Relaxed point defects in Al7As4PS3 (Pmc21)

Each is one defect in a periodic cell, named by the atoms that it adds and removes. Nearby atoms may have rearranged, and its site needn't be the most stable one. Unless it was free, the lattice is the bulk crystal's, which may come from another functional.

Ge in place of one As atom (Al56As31GeP8S24, charge +1, atomic moments summing to 1 μB), relaxed in r2SCAN+rVV10:
120
Lattice="0 -13.5809 0 0 -6.7905 12.8035 -15.4584 0 0" pbc="T T T"
Al -1.756 -9.138 0.048
Al -13.71 -9.132 0.075
Al -13.701 -2.34 0.058
Al -1.767 -2.347 0.051
As -5.717 -9.068 2.342
P -7.698 -12.488 2.355
As -3.694 -12.463 2.36
As -11.764 -12.423 2.366
S -13.698 -9.089 2.399
S -1.843 -9.123 2.374
Ge -9.787 -9.021 2.408
P -7.744 -5.672 2.35
As -3.703 -5.662 2.36
As -11.772 -5.628 2.386
S -13.613 -2.287 2.385
As -9.703 -2.255 2.36
As -5.761 -2.27 2.354
S -1.857 -2.32 2.376
S -15.452 -12.302 2.496
S 0.002 -5.471 2.484
Al -11.752 -14.767 3.131
Al -3.702 -14.781 3.126
Al -9.653 -11.446 3.117
Al -5.75 -11.384 3.123
Al -3.674 -7.98 3.125
Al -9.694 -4.578 3.135
Al -5.768 -4.595 3.125
Al -7.726 -14.693 3.212
Al -11.855 -7.959 3.16
Al -7.653 -7.882 3.171
Al -1.757 -11.256 3.257
Al -13.714 -11.223 3.269
Al -13.708 -4.419 3.271
Al -1.768 -4.449 3.259
P -7.74 -7.911 5.539
As -11.752 -14.708 5.575
P -7.732 -14.692 5.569
As -3.71 -14.722 5.569
As -9.703 -11.3 5.561
As -5.75 -11.326 5.558
S -1.858 -11.268 5.579
S -13.607 -11.249 5.593
As -11.785 -7.903 5.605
As -3.713 -7.928 5.565
S -13.609 -4.451 5.596
As -9.709 -4.53 5.57
As -5.763 -4.539 5.559
S -1.862 -4.476 5.579
S -0.008 -14.875 5.688
S -0.017 -8.094 5.685
Al -9.683 -15.791 6.327
Al -5.779 -15.797 6.321
Al -11.769 -12.388 6.325
Al -3.7 -12.402 6.325
Al -9.705 -8.975 6.327
Al -5.781 -9.008 6.311
Al -11.768 -5.582 6.349
Al -3.706 -5.606 6.325
Al -7.719 -12.484 6.396
Al -7.738 -5.701 6.397
Al -13.703 -15.9 6.471
Al -1.767 -15.923 6.458
Al -13.717 -9.118 6.484
Al -1.776 -9.136 6.46
S -13.596 -15.88 8.801
S -1.851 -15.899 8.78
As -9.692 -15.838 8.769
As -5.752 -15.843 8.76
P -7.732 -12.458 8.761
As -11.743 -12.443 8.782
As -3.703 -12.447 8.767
S -13.614 -9.101 8.803
S -1.859 -9.112 8.782
As -9.705 -9.04 8.762
As -5.762 -9.047 8.75
P -7.726 -5.681 8.76
As -3.699 -5.66 8.767
As -11.753 -5.643 8.793
S -15.453 -12.274 8.881
S -15.45 -5.476 8.878
Al -9.671 -18.161 9.521
Al -5.769 -18.167 9.512
Al -11.737 -14.772 9.538
Al -3.698 -14.77 9.517
Al -9.679 -11.36 9.526
Al -5.772 -11.367 9.512
Al -11.76 -7.973 9.531
Al -3.705 -7.982 9.52
Al -7.717 -14.669 9.585
Al -7.728 -7.883 9.6
Al -13.697 -18.019 9.669
Al -1.761 -18.033 9.655
Al -13.696 -11.239 9.666
Al -1.762 -11.246 9.659
S -13.607 -18.052 11.994
As -9.691 -18.141 11.978
As -5.751 -18.124 11.951
S -1.851 -18.062 11.979
As -11.74 -14.718 12.017
P -7.688 -14.685 11.958
As -3.69 -14.719 11.961
S -13.6 -11.269 11.991
As -9.703 -11.323 11.964
As -5.752 -11.327 11.953
S -1.853 -11.272 11.982
As -11.753 -7.931 11.976
P -7.728 -7.919 11.96
As -3.708 -7.933 11.965
S -15.456 -14.891 12.063
S -0.005 -8.106 12.071
Al -11.768 -19.19 12.724
Al -3.698 -19.193 12.719
Al -9.626 -15.804 12.659
Al -5.744 -15.808 12.708
Al -11.752 -12.381 12.748
Al -3.7 -12.4 12.719
Al -9.682 -9.005 12.724
Al -5.774 -9.011 12.718
Al -7.706 -19.303 12.797
Al -7.727 -12.478 12.792

Ge in place of one As atom (Al112As63GeP16S48, charge -1), relaxed in r2SCAN+rVV10:
240
Lattice="0 -13.5809 -12.8035 0 13.5809 -12.8035 15.4584 0 -12.8035" pbc="T T T"
S 15.423 1.335 -35.929
As 11.752 -1.133 -32.838
S 13.584 2.326 -32.824
S 15.456 5.498 -32.704
Al 11.744 1.19 -32.082
Al 13.692 -2.341 -31.951
Al 13.69 4.457 -31.949
P 7.729 1.108 -29.651
As 11.745 -5.66 -29.637
As 9.693 -2.26 -29.647
S 13.589 -2.322 -29.625
As 11.746 1.131 -29.636
S 13.589 4.47 -29.624
S 15.456 -5.485 -29.52
S 15.456 1.304 -29.515
Al 9.674 -4.577 -28.884
Al 11.742 -1.19 -28.88
Al 9.674 2.208 -28.882
Al 11.742 5.598 -28.88
Al 13.687 -4.456 -28.751
Al 7.723 -1.089 -28.8
Al 13.688 2.336 -28.75
As 3.708 -1.126 -26.455
As 5.753 2.25 -26.467
As 11.748 -7.927 -26.436
As 9.693 -4.532 -26.445
S 13.591 -4.474 -26.426
P 7.722 -1.113 -26.441
As 11.746 -1.137 -26.434
As 9.691 2.253 -26.445
S 13.592 2.316 -26.426
P 7.725 5.672 -26.442
As 11.747 5.654 -26.434
S 13.591 9.107 -26.427
S 15.456 -8.099 -26.328
Al 11.742 -5.604 -25.682
Al 5.763 -2.205 -25.674
Al 9.668 -2.211 -25.681
Al 11.742 1.188 -25.682
Al 5.778 4.556 -25.677
Al 9.674 4.571 -25.683
Al 11.745 7.977 -25.681
Al 7.724 -5.703 -25.604
Al 7.711 1.092 -25.595
Al 3.695 1.194 -25.63
Al 13.688 4.449 -25.551
Al 13.694 -9.128 -25.55
Al 13.686 -2.341 -25.55
Al 13.698 11.241 -25.549
As 11.74 -12.449 -23.236
As 9.694 -9.057 -23.246
S 13.583 -9.099 -23.227
As 3.713 -5.67 -23.241
P 7.732 -5.69 -23.242
As 11.744 -5.658 -23.236
S 1.863 -2.36 -23.231
As 5.752 -2.279 -23.238
As 9.69 -2.259 -23.242
S 13.592 -2.32 -23.226
Ge 3.699 1.136 -23.223
P 7.745 1.121 -23.237
As 11.757 1.131 -23.236
As 5.774 4.53 -23.24
As 9.697 4.529 -23.244
S 13.595 4.469 -23.226
P 7.735 7.908 -23.243
As 11.747 7.921 -23.235
S 13.599 11.257 -23.224
S 15.454 -5.478 -23.129
S 15.451 8.064 -23.104
Al 9.673 -11.376 -22.487
Al 11.739 -7.978 -22.481
Al 5.785 -4.582 -22.488
Al 9.673 -4.576 -22.485
Al 3.696 -1.154 -22.497
Al 11.741 -1.191 -22.483
Al 5.747 2.184 -22.498
Al 9.683 2.205 -22.485
Al 3.701 5.573 -22.498
Al 11.744 5.598 -22.482
Al 9.679 9.006 -22.483
Al 11.754 12.394 -22.481
Al 7.729 -7.886 -22.406
Al 1.767 -4.47 -22.355
Al 13.687 -4.453 -22.351
Al 7.71 -1.083 -22.414
Al 1.788 2.318 -22.361
Al 13.693 2.334 -22.352
Al 7.723 5.704 -22.407
Al 13.693 9.121 -22.351
Al 13.676 -11.231 -22.347
As 9.692 -11.326 -20.047
As 3.712 -7.929 -20.043
P 7.729 -7.906 -20.045
As 11.744 -7.923 -20.034
S 1.86 -4.483 -20.026
As 5.762 -4.534 -20.045
As 9.692 -4.531 -20.044
S 13.59 -4.474 -20.026
As 3.708 -1.149 -20.03
P 7.724 -1.112 -20.046
As 11.746 -1.136 -20.035
S 1.829 2.321 -19.999
As 5.769 2.265 -20.04
As 9.696 2.255 -20.043
S 13.595 2.315 -20.027
As 3.707 5.648 -20.043
P 7.73 5.678 -20.042
As 11.75 5.655 -20.035
As 5.76 9.045 -20.049
As 9.695 9.049 -20.043
S 13.59 9.107 -20.025
P 7.73 12.464 -20.049
S 0.001 -1.319 -19.92
Al 5.779 -9.007 -19.288
Al 9.675 -9.007 -19.283
Al 3.711 -5.605 -19.288
Al 11.741 -5.602 -19.28
Al 5.772 -2.211 -19.284
Al 9.668 -2.21 -19.286
Al 3.699 1.192 -19.317
Al 11.745 1.188 -19.28
Al 5.779 4.571 -19.286
Al 9.676 4.573 -19.287
Al 3.712 7.965 -19.286
Al 11.745 7.977 -19.28
Al 5.781 11.363 -19.289
Al 9.68 11.368 -19.283
Al 7.726 -12.498 -19.205
Al 7.724 -5.704 -19.202
Al 13.687 -2.34 -19.151
Al 7.719 1.09 -19.201
Al 13.69 4.448 -19.15
Al 7.727 7.874 -19.202
Al 1.778 -2.344 -19.149
Al 1.765 4.442 -19.146
As 5.76 -9.05 -16.852
As 3.709 1.13 -16.854
As 5.763 11.32 -16.854
As 3.708 -12.451 -16.842
S 1.868 -9.107 -16.839
As 9.693 -9.055 -16.844
As 3.709 -5.662 -16.84
P 7.729 -5.683 -16.84
As 11.748 -5.661 -16.833
S 1.863 -2.326 -16.819
As 5.764 -2.266 -16.842
As 9.697 -2.262 -16.844
S 13.594 -2.321 -16.826
P 7.73 1.108 -16.837
As 11.749 1.131 -16.833
S 1.863 4.474 -16.817
As 5.761 4.531 -16.843
As 9.695 4.528 -16.846
S 13.59 4.47 -16.826
As 3.71 7.922 -16.838
P 7.728 7.901 -16.84
S 15.455 1.316 -16.744
S -0.001 8.099 -16.719
Al 5.782 -11.368 -16.085
Al 3.713 -7.983 -16.075
Al 5.778 -4.582 -16.082
Al 9.677 -4.58 -16.083
Al 3.712 -1.187 -16.089
Al 11.747 -1.19 -16.079
Al 5.774 2.208 -16.093
Al 9.677 2.209 -16.083
Al 3.712 5.6 -16.08
Al 11.743 5.599 -16.079
Al 5.778 9.005 -16.082
Al 3.711 12.386 -16.08
Al 1.766 -11.239 -15.955
Al 7.725 -7.884 -15.999
Al 7.728 -1.092 -16.001
Al 1.776 2.334 -15.957
Al 7.727 5.7 -16.002
Al 1.771 -4.458 -15.947
Al 13.69 -4.454 -15.947
Al 13.693 2.336 -15.949
Al 1.771 9.128 -15.947
S 1.863 -11.249 -13.657
As 3.708 -7.934 -13.632
S 1.865 -4.479 -13.623
As 5.761 -4.538 -13.643
As 9.695 -4.533 -13.643
As 3.711 -1.137 -13.639
P 7.732 -1.117 -13.64
As 11.754 -1.135 -13.633
S 1.865 2.316 -13.628
As 5.763 2.256 -13.65
As 9.697 2.256 -13.644
S 13.594 2.319 -13.626
As 3.712 5.658 -13.634
P 7.731 5.676 -13.641
S 1.863 9.104 -13.626
As 5.763 9.053 -13.644
S 0 -1.315 -13.518
S -0.001 5.477 -13.52
S 0.004 12.259 -13.529
Al 3.712 -5.616 -12.878
Al 5.78 -2.219 -12.888
Al 9.682 -2.215 -12.881
Al 3.713 1.185 -12.889
Al 11.749 1.188 -12.877
Al 5.781 4.574 -12.888
Al 9.677 4.574 -12.882
Al 3.713 7.981 -12.881
Al 7.728 -5.71 -12.8
Al 1.772 -2.345 -12.752
Al 7.728 1.085 -12.805
Al 1.772 4.449 -12.754
Al 1.762 -9.141 -12.735
Al 1.783 11.245 -12.741
S 1.82 -9.077 -10.416
As 3.712 -5.67 -10.433
S 1.867 -2.324 -10.429
As 5.763 -2.264 -10.448
As 9.703 -2.258 -10.442
As 3.709 1.125 -10.444
P 7.724 1.109 -10.443
S 1.869 4.464 -10.43
As 5.763 4.522 -10.448
S 0.004 1.306 -10.322
Al 5.778 -4.584 -9.686
Al 3.714 -1.194 -9.683
Al 5.776 2.207 -9.686
Al 3.716 5.596 -9.684
Al 1.774 -4.462 -9.555
Al 7.73 -1.093 -9.606
Al 1.775 2.333 -9.552
S 1.867 -4.478 -7.23
As 3.71 -1.136 -7.239
S 1.867 2.316 -7.231
As 5.761 2.255 -7.248
S 0 -1.318 -7.125
S -0.001 5.474 -7.127
Al 3.712 1.184 -6.478
Al 1.771 -2.346 -6.353
Al 1.772 4.451 -6.353
S 1.865 -2.325 -4.034

Ge in place of one As atom (Al112As63GeP16S48, atomic moments summing to 0.5 μB), relaxed in r2SCAN+rVV10:
240
Lattice="0 -13.5809 -12.8035 0 13.5809 -12.8035 15.4584 0 -12.8035" pbc="T T T"
As 11.753 -1.129 -32.84
S 13.591 2.326 -32.826
S 15.455 -1.299 -32.745
S 15.453 5.506 -32.711
Al 11.747 1.194 -32.084
Al 13.695 -2.334 -31.957
Al 13.69 4.459 -31.949
As 9.701 -2.258 -29.651
As 11.751 -5.655 -29.64
S 13.599 -2.314 -29.632
P 7.717 1.115 -29.633
As 11.742 1.135 -29.637
S 13.59 4.474 -29.624
S 15.456 1.312 -29.521
S 15.453 8.094 -29.53
Al 9.681 -4.576 -28.887
Al 11.75 -1.187 -28.885
Al 9.671 2.212 -28.88
Al 11.742 5.6 -28.88
Al 13.693 -4.449 -28.756
Al 7.733 -1.089 -28.807
Al 13.685 2.34 -28.752
As 3.706 -1.175 -26.474
As 11.745 -7.925 -26.438
As 9.699 -4.534 -26.448
S 13.596 -4.471 -26.432
P 7.735 -1.113 -26.445
As 11.753 -1.134 -26.439
As 5.71 2.227 -26.401
As 9.681 2.255 -26.44
S 13.587 2.319 -26.428
P 7.713 5.662 -26.435
As 11.743 5.653 -26.434
S 13.591 9.104 -26.429
S 15.445 -8.094 -26.345
S 15.455 5.48 -26.322
Al 11.75 -5.603 -25.684
Al 5.788 -2.223 -25.706
Al 9.684 -2.216 -25.687
Al 3.608 1.121 -25.681
Al 11.741 1.187 -25.683
Al 5.759 4.559 -25.669
Al 9.671 4.573 -25.679
Al 11.744 7.975 -25.682
Al 13.688 -9.127 -25.555
Al 7.733 -5.708 -25.606
Al 13.695 -2.338 -25.554
Al 7.711 1.084 -25.588
Al 13.686 4.451 -25.55
Al 13.69 11.238 -25.554
As 5.825 -2.296 -23.268
As 11.748 -12.451 -23.234
As 9.699 -9.056 -23.241
S 13.588 -9.106 -23.23
As 3.717 -5.663 -23.241
P 7.744 -5.694 -23.244
As 11.753 -5.659 -23.237
S 1.902 -2.321 -23.25
As 9.718 -2.265 -23.247
S 13.609 -2.319 -23.228
P 7.762 1.114 -23.229
As 11.767 1.129 -23.238
Ge 3.717 1.207 -23.212
As 5.749 4.512 -23.229
As 9.695 4.529 -23.24
S 13.595 4.473 -23.226
P 7.73 7.9 -23.245
As 11.754 7.922 -23.237
S 13.599 11.265 -23.229
S 0.004 1.342 -23.118
Al 3.79 -1.214 -22.554
Al 9.679 -11.374 -22.482
Al 11.747 -7.978 -22.48
Al 5.795 -4.604 -22.488
Al 9.686 -4.582 -22.484
Al 11.764 -1.191 -22.481
Al 9.706 2.21 -22.477
Al 3.698 5.607 -22.485
Al 11.747 5.602 -22.48
Al 9.682 8.999 -22.486
Al 11.751 12.391 -22.482
Al 7.732 -7.891 -22.399
Al 13.697 -4.454 -22.353
Al 1.781 -4.448 -22.361
Al 7.761 -1.087 -22.404
Al 5.823 2.187 -22.411
Al 13.7 2.34 -22.351
Al 1.764 2.417 -22.353
Al 7.722 5.698 -22.4
Al 13.695 9.133 -22.352
Al 13.686 -11.237 -22.347
As 3.717 -1.092 -20.089
As 9.692 -11.322 -20.041
As 3.712 -7.917 -20.036
P 7.723 -7.904 -20.035
As 11.746 -7.923 -20.034
S 1.871 -4.454 -20.039
As 5.764 -4.52 -20.05
As 9.698 -4.531 -20.044
S 13.596 -4.472 -20.027
P 7.741 -1.104 -20.042
As 11.755 -1.132 -20.035
S 1.842 2.348 -20.006
As 5.789 2.28 -19.989
As 9.708 2.263 -20.038
S 13.603 2.32 -20.027
As 3.707 5.661 -20.035
P 7.735 5.684 -20.039
As 11.752 5.661 -20.035
As 5.765 9.05 -20.049
As 9.702 9.054 -20.047
S 13.599 9.112 -20.029
P 7.732 12.472 -20.042
Al 5.775 -9.009 -19.276
Al 9.676 -9.002 -19.28
Al 3.712 -5.592 -19.287
Al 11.749 -5.602 -19.281
Al 5.781 -2.193 -19.306
Al 9.684 -2.213 -19.283
Al 3.702 1.226 -19.295
Al 11.756 1.19 -19.279
Al 5.783 4.601 -19.268
Al 9.682 4.581 -19.28
Al 3.712 7.981 -19.286
Al 11.752 7.983 -19.282
Al 5.784 11.368 -19.292
Al 9.683 11.371 -19.286
Al 7.723 -12.491 -19.196
Al 7.728 -5.699 -19.202
Al 1.777 -2.314 -19.182
Al 7.747 1.091 -19.18
Al 13.693 4.455 -19.152
Al 7.734 7.884 -19.204
Al 13.693 -2.339 -19.15
Al 1.76 4.47 -19.132
S 1.875 -2.311 -16.853
As 5.758 -2.25 -16.86
As 5.769 11.319 -16.854
As 3.694 -12.455 -16.839
S 1.859 -9.106 -16.836
As 5.752 -9.064 -16.83
As 9.691 -9.051 -16.84
As 3.709 -5.657 -16.842
P 7.725 -5.682 -16.839
As 11.746 -5.66 -16.834
As 9.698 -2.264 -16.843
S 13.595 -2.321 -16.825
As 3.707 1.142 -16.845
P 7.736 1.112 -16.824
As 11.748 1.129 -16.833
S 1.859 4.483 -16.809
As 5.761 4.541 -16.832
As 9.698 4.531 -16.842
S 13.591 4.471 -16.828
As 3.711 7.924 -16.839
P 7.734 7.904 -16.843
S 0 -5.476 -16.733
S 15.444 1.306 -16.746
Al 5.756 -11.385 -16.058
Al 3.704 -7.979 -16.078
Al 5.776 -4.572 -16.093
Al 9.676 -4.583 -16.082
Al 3.711 -1.177 -16.088
Al 11.748 -1.192 -16.079
Al 5.779 2.217 -16.087
Al 9.684 2.214 -16.076
Al 3.71 5.607 -16.072
Al 11.747 5.604 -16.08
Al 5.782 9.002 -16.09
Al 3.707 12.376 -16.107
Al 1.749 -11.241 -15.967
Al 7.72 -7.885 -15.995
Al 1.769 -4.444 -15.964
Al 7.731 -1.092 -16.002
Al 13.687 2.338 -15.951
Al 7.734 5.705 -15.998
Al 1.765 9.12 -15.955
Al 13.688 -4.455 -15.95
Al 1.767 2.343 -15.948
S 1.825 -11.251 -13.651
As 5.759 -4.529 -13.651
As 5.765 9.038 -13.652
As 3.703 -7.924 -13.633
S 1.863 -4.466 -13.638
As 9.691 -4.539 -13.642
As 3.711 -1.133 -13.641
P 7.73 -1.118 -13.641
As 11.749 -1.137 -13.633
S 1.861 2.317 -13.622
As 5.763 2.257 -13.646
As 9.699 2.257 -13.639
S 13.591 2.318 -13.627
As 3.71 5.654 -13.628
P 7.733 5.673 -13.638
S 1.852 9.08 -13.63
S 0.002 -1.306 -13.529
S 0.003 12.256 -13.529
Al 3.707 -5.6 -12.886
Al 5.779 -2.213 -12.883
Al 9.678 -2.219 -12.882
Al 3.711 1.188 -12.884
Al 11.749 1.186 -12.876
Al 5.782 4.574 -12.884
Al 9.68 4.575 -12.877
Al 3.712 7.975 -12.884
Al 7.72 -5.71 -12.803
Al 1.769 -2.336 -12.753
Al 7.73 1.085 -12.804
Al 1.769 11.215 -12.765
Al 1.752 -9.119 -12.749
Al 1.766 4.45 -12.747
S 1.808 -9.023 -10.423
As 3.719 -5.651 -10.438
S 1.867 -2.317 -10.429
As 5.767 -2.256 -10.443
As 9.699 -2.263 -10.443
As 3.712 1.132 -10.438
P 7.731 1.111 -10.442
S 1.866 4.472 -10.423
As 5.764 4.526 -10.444
S 0.003 -5.483 -10.328
S 0.007 1.31 -10.325
S 0.006 8.109 -10.328
Al 5.784 -4.574 -9.684
Al 3.713 -1.189 -9.682
Al 5.782 2.209 -9.684
Al 3.716 5.597 -9.679
Al 1.771 -4.454 -9.555
Al 7.734 -1.087 -9.601
Al 1.774 2.338 -9.55
S 1.865 -4.474 -7.23
As 3.71 -1.132 -7.235
S 1.864 2.322 -7.227
As 5.76 2.258 -7.244
S -0.001 -1.307 -7.126
S 0 5.485 -7.13
Al 3.709 1.189 -6.48
Al 1.766 -2.342 -6.357
Al 1.768 4.458 -6.354
S 1.855 -2.329 -4.036
